Relaxed point defects in AgCd2AlSe4 (I-42m)

Each is one defect in a periodic cell, named by the atoms that it adds and removes. Nearby atoms may have rearranged, and its site needn't be the most stable one. Unless it was free, the lattice is the bulk crystal's, which may come from another functional.

Al in place of one Cd atom (Ag6Al7Cd11Se24, charge +1), relaxed in r2SCAN:
48
Lattice="3.0382 -9.1146 -5.7808 3.0382 9.1146 -5.7808 9.1146 -3.0382 5.7808" pbc="T T T"
Ag 6.074 0.025 -11.498
Cd 6.079 -3.069 -8.675
Al 6.08 3.03 -8.673
Se 7.349 1.486 -7.285
Se 4.814 4.56 -7.279
Se 4.667 -1.441 -7.108
Se 10.792 -1.398 -7.081
Se 7.417 -4.675 -7.037
Ag 9.118 -3.039 -5.78
Al 6.011 0.04 -5.797
Al 6.033 -6.141 -5.739
Ag 3.048 -3.064 -5.733
Se 10.793 -4.65 -4.451
Se 7.449 -1.37 -4.495
Se 10.707 1.413 -4.472
Se 4.689 7.415 -4.468
Se 7.492 -7.49 -4.418
Se 4.651 1.443 -4.433
Se 7.488 4.63 -4.418
Se 4.557 -4.807 -4.289
Se 13.661 -1.271 -4.291
Cd 6.106 -9.161 -2.918
Cd 9.148 -6.053 -2.903
Cd 6.073 -3.01 -2.894
Cd 3.022 0.003 -2.899
Cd 9.083 -0.006 -2.9
Cd 12.169 -3.051 -2.85
Cd 6.038 3.056 -2.825
Se 10.556 -7.7 -1.354
Se 7.706 -4.438 -1.374
Se 10.509 -1.63 -1.363
Se 4.445 -1.625 -1.346
Se 1.605 1.615 -1.336
Se 7.722 1.651 -1.341
Se 10.577 4.451 -1.32
Ag 6.039 -6.082 -0.078
Ag 12.18 0.009 -0.08
Al 9.149 -9.055 0.013
Al 3.101 -3.084 -0.016
Al 9.111 -3.04 -0.011
Ag 6.092 0.011 -0.01
Al 9.148 3.041 -0.004
Se 10.513 -4.449 1.336
Se 7.705 -1.643 1.331
Se 10.556 1.61 1.308
Cd 9.094 -6.092 2.853
Cd 6.098 -3.053 2.898
Cd 9.126 -0.007 2.854

Al in place of one Cd atom (Ag6Al7Cd11Se24, charge -1), loosely relaxed in r2SCAN:
48
Lattice="3.0382 -9.1146 -5.7808 3.0382 9.1146 -5.7808 9.1146 -3.0382 5.7808" pbc="T T T"
Cd 6.06 -3.032 -8.685
Cd 9.129 -0.065 -8.711
Se 4.866 4.621 -7.252
Se 7.32 1.213 -7.239
Se 7.422 -4.707 -7.124
Se 4.541 -1.51 -7.128
Se 10.723 -1.46 -7.119
Ag 3.151 3.098 -5.885
Al 6.007 -6.121 -5.813
Ag 9.045 -3.059 -5.775
Al 5.978 -0.132 -5.781
Al 12.122 -0.053 -5.754
Al 6.08 6.081 -5.76
Ag 14.996 -2.906 -5.637
Se 10.633 1.441 -4.56
Se 4.542 -4.781 -4.492
Se 10.802 -4.669 -4.501
Se 4.662 1.375 -4.453
Se 4.61 7.484 -4.496
Se 7.446 -7.463 -4.439
Se 7.371 -1.5 -4.376
Se 13.6 -1.161 -4.288
Se 7.425 4.693 -4.321
Cd 9.175 -6.071 -2.958
Cd 12.251 -2.971 -2.994
Cd 9.112 -0.056 -2.954
Cd 12.15 2.925 -2.95
Cd 3.059 -0.037 -2.879
Cd 5.983 -3.202 -2.783
Cd 6.049 2.99 -2.835
Cd 9.173 6.041 -2.838
Al 4.108 -5.451 -2.068
Se 10.447 -7.8 -1.417
Se 7.878 -4.434 -1.363
Se 10.592 -1.602 -1.371
Se 7.743 1.589 -1.352
Se 4.463 -1.6 -1.271
Se 1.598 1.546 -1.346
Se 10.605 4.392 -1.332
Ag 5.914 -5.99 -0.163
Ag 12.019 -6.183 -0.019
Al 9.214 -3.015 -0.024
Al 9.15 3.011 -0.026
Ag 6.106 0.022 0.064
Se 7.74 -1.684 1.331
Se 10.55 1.581 1.304
Se 10.532 -4.467 1.364
Cd 9.143 -0.032 2.885
